Relaxed structures from a DFT study of the aqueous cleavage of the Si-N bond of Si(NHSiH3)2F-NHSiH3 (a cluster model of silicon nitride) by two HF; 3 further explicit waters, its parts already together

They can include metastable forms and fragments. Learned potentials proposed many of the starting structures.

The reactants' complex (3 F, 20 H, 3 N, 3 O and 4 Si atoms, singlet), relaxed in B3LYP-D4 in a continuum of water:
33
pbc="F F F"
F 2.628 -0.417 0.966
Si 1.37 0.325 0.28
N 1.957 1.751 -0.404
Si 1.104 3.074 -1.156
N 0.034 0.486 1.278
Si -0.555 1.823 2.223
N 0.917 -0.869 -1
Si 2.025 -1.094 -2.427
F -1.963 -1.823 4.054
F -1.588 -1.834 1.729
O -3.233 -0.698 0.005
O 0.195 -3.186 0.338
O -1.521 -0.089 -2.006
H 2.978 1.832 -0.418
H 1.518 3.22 -2.572
H -0.339 2.746 -1.086
H 1.369 4.35 -0.45
H -0.526 -0.376 1.406
H -1.964 2.119 1.867
H 0.292 3.002 1.933
H -0.497 1.518 3.674
H 0.72 -1.804 -0.534
H 3.405 -1.136 -1.907
H 1.8 0.063 -3.312
H 1.628 -2.367 -3.058
H -1.801 -1.83 3.059
H -0.034 -0.575 -1.383
H -2.672 -1.168 0.672
H -3.924 -1.331 -0.242
H -0.482 -2.768 0.928
H 0.88 -3.527 0.933
H -2.185 -0.292 -1.295
H -1.535 0.877 -2.096

The products' complex (3 F, 20 H, 3 N, 3 O and 4 Si atoms, singlet), relaxed in B3LYP-D4 in a continuum of water:
33
pbc="F F F"
F 1.244 0.786 0.84
Si 0.525 1.329 -0.542
N -0.468 0.151 -1.359
Si -2.207 0.147 -1.394
N 0.735 2.979 -0.986
Si -0.225 4.337 -0.522
N 0.533 -2.229 0.2
Si 0.011 -3.893 -0.301
F -0.87 1.787 0.428
F 1.924 0.837 -1.434
O -0.065 -1.748 2.882
O 3.173 -1.426 -0.5
O -1.564 0.534 2.743
H -0.034 -0.255 -2.189
H -2.806 1.463 -1.729
H -2.78 -0.311 -0.105
H -2.609 -0.822 -2.448
H 1.521 3.179 -1.603
H -0.226 4.587 0.944
H 0.367 5.531 -1.183
H -1.642 4.234 -0.956
H 1.551 -2.055 0.024
H 0.776 -4.836 0.536
H -1.441 -3.965 -0.049
H 0.338 -4.02 -1.734
H 0.046 -1.468 -0.326
H 0.731 -1.558 3.401
H 0.352 -2.043 1.223
H -0.581 -0.902 2.881
H 2.841 -0.596 -0.903
H 3.559 -1.927 -1.234
H -1.403 1.159 3.466
H -1.306 1.016 1.928

An intermediate (3 F, 20 H, 3 N, 3 O and 4 Si atoms, singlet), relaxed in B3LYP-D4 in a continuum of water:
33
pbc="F F F"
F -0.569 2.205 0.013
Si 0.145 0.745 -0.566
N 1.029 1.622 -1.751
Si 0.922 3.311 -2.118
N -1.418 0.008 -0.675
Si -2.931 0.87 -0.728
N 1.009 0.62 1.098
Si 2.757 1.138 1.108
F 0.936 -0.734 -0.999
F 0.985 -1.988 2.301
O -1.774 -1.589 1.823
O 0.963 -3.113 0.232
O -1.598 -3.828 0.22
H 1.638 1.073 -2.356
H 1.35 4.176 -0.99
H -0.444 3.734 -2.519
H 1.836 3.559 -3.263
H -1.43 -0.903 -1.137
H -2.945 1.98 -1.713
H -3.295 1.419 0.6
H -3.967 -0.118 -1.127
H 0.491 1.196 1.774
H 3.456 0.328 0.097
H 3.255 0.86 2.471
H 2.777 2.579 0.806
H 0.977 -2.337 -0.375
H 1.004 -2.564 1.351
H -0.871 -1.691 2.183
H -1.654 -0.978 1.063
H 0.96 -0.347 1.478
H 0.034 -3.486 0.161
H -1.817 -3.097 0.851
H -1.81 -4.649 0.689

An intermediate (3 F, 20 H, 3 N, 3 O and 4 Si atoms, singlet), relaxed in B3LYP-D4 in a continuum of water:
33
pbc="F F F"
F 0.134 -2.048 -1.211
Si 0.026 -0.369 -1.035
N 0.564 -0.046 -2.622
Si 0.793 1.495 -3.391
N -1.743 -0.577 -0.561
Si -2.881 0.827 -0.738
N 1.237 -0.471 0.348
Si 2.987 -0.487 -0.137
F -0.148 1.299 -0.702
F -1.851 -1.284 1.911
O 1.016 1.593 2.264
O -1.441 0.923 3.213
O 0.427 -2.531 2.113
H 0.773 -0.862 -3.195
H -0.467 2.269 -3.509
H 1.304 1.213 -4.757
H 1.785 2.338 -2.68
H -2.116 -1.401 -1.05
H -2.648 1.752 0.382
H -2.667 1.446 -2.058
H -4.233 0.233 -0.655
H 1.04 -1.326 0.927
H 3.756 -0.646 1.113
H 3.186 -1.626 -1.052
H 3.261 0.807 -0.787
H -1.78 -0.885 0.487
H 1.115 0.332 1.017
H -1.623 0.056 2.754
H 1.669 1.431 2.961
H -1.464 0.723 4.16
H 0.139 1.375 2.676
H -0.491 -2.143 2.095
H 0.34 -3.411 1.719

An intermediate (3 F, 20 H, 3 N, 3 O and 4 Si atoms, singlet), relaxed in B3LYP-D4 in a continuum of water:
33
pbc="F F F"
F -1.589 0.127 -2.386
Si -0.617 0.681 -1.086
N -0.62 -1.049 -0.383
Si -1.614 -2.331 -1.181
N 0.7 1.05 -2.131
Si 2.252 1.694 -1.733
N -1.864 1.709 -0.493
Si -1.842 2.731 0.899
F 0.379 1.139 0.299
F 0.787 -1.302 3.621
O 2.101 -2.124 -0.254
O -1.609 -1.061 2.291
O 2.044 -0.354 1.818
H 0.363 -1.386 -0.336
H -3.026 -1.913 -1.166
H -1.433 -3.536 -0.338
H -1.086 -2.581 -2.533
H 0.528 0.893 -3.123
H 2.98 1.893 -3.014
H 3.065 0.784 -0.886
H 2.183 3.005 -1.037
H 2.203 -3.078 -0.11
H -0.756 3.744 0.874
H -1.715 1.977 2.176
H -3.143 3.451 0.93
H -0.92 -0.996 0.62
H -2.718 1.733 -1.048
H 2.19 -1.053 1.132
H 2.718 -1.903 -0.971
H -1.931 -0.168 2.492
H -0.814 -1.167 2.856
H 1.458 0.289 1.36
H 1.346 -0.896 2.843
